Relaxed surfaces of SBi4Te5 (R-3m)

Miller indices refer to the conventional cell with roughly a = 4.3 Å, c = 61.7 Å. A slab's termination, or an adsorbate's site, needn't be the most stable one. Unless it was free, the lattice is the bulk crystal's, which may come from another functional.

A (21-34) slab (32 Bi, 8 S and 40 Te atoms), relaxed in r2SCAN+rVV10 with the first 28 atoms held:
80
Lattice="11.4471 0 0 -1.6353 20.8165 0 0 0 25.5874" pbc="T T F"
Bi 2.453 1.737 10.994
Bi 7.359 12.518 10.96
Te 4.906 3.52 11.306
Te 9.812 14.3 11.272
Te 7.359 6.645 11.495
Te 0.818 17.425 11.461
Bi 9.812 8.427 11.807
Bi 3.271 19.208 11.773
S 7.359 0.128 12.089
Te 0.818 10.537 12.089
Bi 9.812 1.866 12.404
Bi 3.271 12.646 12.37
Te 0.818 3.649 12.716
Te 5.724 14.428 12.682
Te 3.271 6.774 12.905
Te 8.176 17.553 12.871
Bi 5.724 8.555 13.217
Bi -0.818 19.336 13.183
S 3.271 0.257 13.499
Te 8.176 10.665 13.499
Bi 5.724 1.994 13.815
Bi -0.818 12.775 13.781
Te 8.176 3.777 14.126
Te 1.635 14.557 14.092
Te 10.629 6.902 14.316
Te 4.088 17.682 14.282
Bi 1.635 8.684 14.627
Bi 6.541 19.465 14.593
Te 8.111 6.124 7.228
Te 1.593 17.043 7.205
Bi 10.422 7.936 7.705
Te 1.632 10.047 7.784
Bi 3.956 18.747 7.777
S 6.475 20.547 8.155
Bi 4.217 12.166 8.344
Te 6.66 13.779 8.438
Bi 10.696 1.465 8.463
Te 1.75 2.982 8.475
Te 3.978 6.24 8.539
Te 9.007 17.075 8.508
Bi 6.427 7.763 8.877
Bi -0.053 18.67 8.885
Te 8.959 10.081 9.016
S 2.73 20.532 9.126
Bi 0.07 11.866 9.562
Bi 6.688 1.276 9.766
Te 2.433 13.985 9.839
Te 9.024 3.383 10.013
Te -0.04 6.475 10.052
Bi 2.477 8.177 10.126
Te 4.854 17.183 10.111
Bi 7.394 18.893 10.153
S 11.263 0.051 10.539
Te 4.873 10.406 10.593
S 10.813 0.334 15.049
Te 4.121 10.796 14.994
Bi 1.6 2.309 15.434
Te 4.14 4.019 15.476
Bi 6.517 13.025 15.461
Te 9.034 14.727 15.536
Te -0.03 17.819 15.574
Te 6.561 7.217 15.749
Bi 2.306 19.926 15.821
Bi 8.924 9.336 16.025
S 6.264 0.67 16.461
Te 0.035 11.121 16.572
Bi 9.047 2.532 16.702
Bi 2.568 13.439 16.71
Te 5.016 14.962 17.049
Te -0.013 4.127 17.08
Te 2.334 7.423 17.149
Te 7.244 18.22 17.112
Bi 9.746 19.736 17.125
Bi 4.777 9.036 17.243
S 2.52 0.655 17.433
Bi 5.038 2.455 17.811
Te 7.362 11.155 17.803
Bi 10.019 13.266 17.882
Te 7.401 4.159 18.382
Te 0.883 15.078 18.359

A (21-37) slab (32 Bi, 8 S and 40 Te atoms), relaxed in r2SCAN+rVV10 with the first 31 atoms held:
80
Lattice="11.4471 0 0 -5.7235 20.9924 0 0 0 25.6694" pbc="T T F"
Te 1.635 3.108 10.806
Te 4.088 6.239 10.785
Bi 6.541 8.038 10.976
Te -2.453 10.162 11.116
Bi 0 12.286 11.255
Te 2.453 14.085 11.447
Te 4.906 17.215 11.426
Bi -4.088 19.015 11.617
S -1.635 20.769 11.815
Bi 6.541 1.532 12.014
Te 8.994 3.331 12.205
Te 0 6.462 12.184
Bi 2.453 8.261 12.375
Te 4.906 10.385 12.514
Bi 7.359 12.509 12.654
Te -1.635 14.307 12.845
Te 0.818 17.438 12.824
Bi 3.271 19.238 13.015
S 0 0 13.214
Bi 2.453 1.754 13.412
Te 4.906 3.554 13.603
Te 7.359 6.685 13.582
Bi -1.635 8.484 13.774
Te 0.818 10.608 13.913
Bi 3.271 12.732 14.052
Te 5.724 14.53 14.244
Te -3.271 17.661 14.223
Bi -0.818 19.461 14.414
S 7.359 0.223 14.612
Bi 9.812 1.977 14.811
Te 3.271 6.908 14.981
Te 5.674 16.533 7.223
Bi -3.42 18.284 7.654
Te 0.741 5.715 7.941
S -0.881 20.117 7.906
Te 9.845 2.575 7.957
Bi 7.431 0.884 8.099
Bi 3.068 7.507 8.325
Te 5.757 9.608 8.325
Te 1.647 16.671 8.504
Te -0.702 13.344 8.648
Bi -3.156 11.718 8.707
Bi 4.033 18.29 8.777
S -4.647 20.148 8.884
Bi 3.421 0.748 9.408
Te 8.017 5.967 9.413
Te 5.734 2.873 9.474
Bi -0.952 7.43 9.513
Te 1.622 9.731 9.509
Bi 4.168 11.544 9.902
Te 6.542 13.677 10.046
Bi 0.048 18.602 10.024
Te -2.493 16.897 10.09
S 2.289 20.614 10.267
Bi 10.627 1.523 10.509
Te 0.8 3.832 14.904
Bi 5.718 8.471 15.295
Te 8.17 10.793 15.415
Te 3.992 17.924 15.537
Bi -5.056 19.972 15.615
Bi -0.875 13.056 15.705
Te 1.656 14.759 15.688
S 2.979 0.61 16.115
Bi 5.787 2.506 16.254
Te 8.245 4.002 16.376
Te -0.805 7.318 16.42
Bi 1.55 9.474 16.541
Bi 2.31 20.002 16.839
Te 4.126 11.253 16.93
Bi 6.649 13.576 16.925
Te -0.129 18.402 17.021
S 10.668 0.629 17.076
Te -2.347 15.11 17.166
Bi 1.751 2.472 17.354
Te 4.093 4.246 17.793
Bi 8.848 9.201 17.782
Te 6.491 7.426 17.855
Bi 2.665 13.465 18.125
Te -0.019 11.366 18.191
Te 4.962 15.315 18.468

A (2 1 -3 13) slab (32 Bi, 8 S and 40 Te atoms), relaxed in r2SCAN+rVV10 with the first 30 atoms held:
80
Lattice="11.4471 0 0 -2.4529 21.62 0 0 0 24.8978" pbc="T T F"
Te 4.906 21.577 10.731
Bi 8.994 16.237 10.835
S 0 18.002 10.804
Bi 2.453 19.767 10.774
Te 6.541 14.427 10.878
Bi 1.635 9.517 11.347
Te 4.088 11.326 11.304
Te -0.818 7.393 11.483
Bi 8.176 5.269 11.62
Te 5.724 3.461 11.663
Te 3.271 0.359 12.089
Bi -1.635 20.169 12.132
Te 2.453 14.829 12.236
Bi 4.906 16.639 12.193
S 7.359 18.404 12.162
Bi 8.994 9.919 12.705
Te 0 11.728 12.662
Te 6.541 7.795 12.841
Te 1.635 3.863 13.021
Bi 4.088 5.671 12.978
Te 10.629 0.761 13.447
S 3.271 18.806 13.52
Bi 5.724 20.571 13.49
Te -1.635 15.231 13.594
Bi 0.818 17.041 13.551
Te 7.359 12.13 14.02
Bi 4.906 10.321 14.063
Te 2.453 8.197 14.199
Bi 0 6.073 14.336
Te 8.994 4.265 14.379
Te 5.027 9.986 7.164
Te 0.093 6.088 7.329
Te 6.504 2.174 7.51
Bi 2.612 8.291 7.484
Bi 8.802 4.012 7.658
Te 1.76 20.514 8.064
Te 3.267 13.603 8.179
Bi 5.573 15.465 8.31
S 8.134 17.292 8.403
Bi -0.656 18.903 8.432
Te 7.368 6.371 8.563
Te 0.845 10.359 8.581
Bi 9.947 8.168 8.716
Te 2.395 2.519 8.84
Bi 4.833 4.076 8.867
S 4.359 17.454 9.365
Te -2.353 21.118 9.438
Te -0.873 14.07 9.488
Bi 1.601 15.565 9.473
Bi 6.691 19.102 9.647
Bi 5.784 9.35 9.85
Te 8.309 10.876 9.931
Bi 0.917 4.749 10.025
Te 3.32 7.023 10.038
Te 9.807 3.054 10.255
Te 6.566 1.234 14.746
Te 5.754 15.563 14.894
Bi 8.166 17.242 15.022
S -0.663 19.146 15.033
Bi 1.564 21.159 15.011
Bi 0.934 11.1 15.429
Te 3.429 12.58 15.358
Bi 7.268 6.993 15.589
Te 9.82 8.83 15.738
Te 4.882 4.876 15.751
Bi 3.936 18.109 16.021
Bi 0.044 0.035 16.219
Te 1.621 15.98 16.209
Te 2.433 1.665 16.277
S 6.271 19.787 16.338
Bi 8.367 11.188 16.624
Bi 3.124 6.983 16.806
Te -0.76 13.014 16.761
Te 5.69 9.111 16.903
Te 0.683 5.364 17.056
Bi 7.51 0.168 17.338
Bi -0.056 18.149 17.336
S 2.499 19.884 17.298
Te 9.843 1.967 17.546
Te 8.913 16.576 17.707
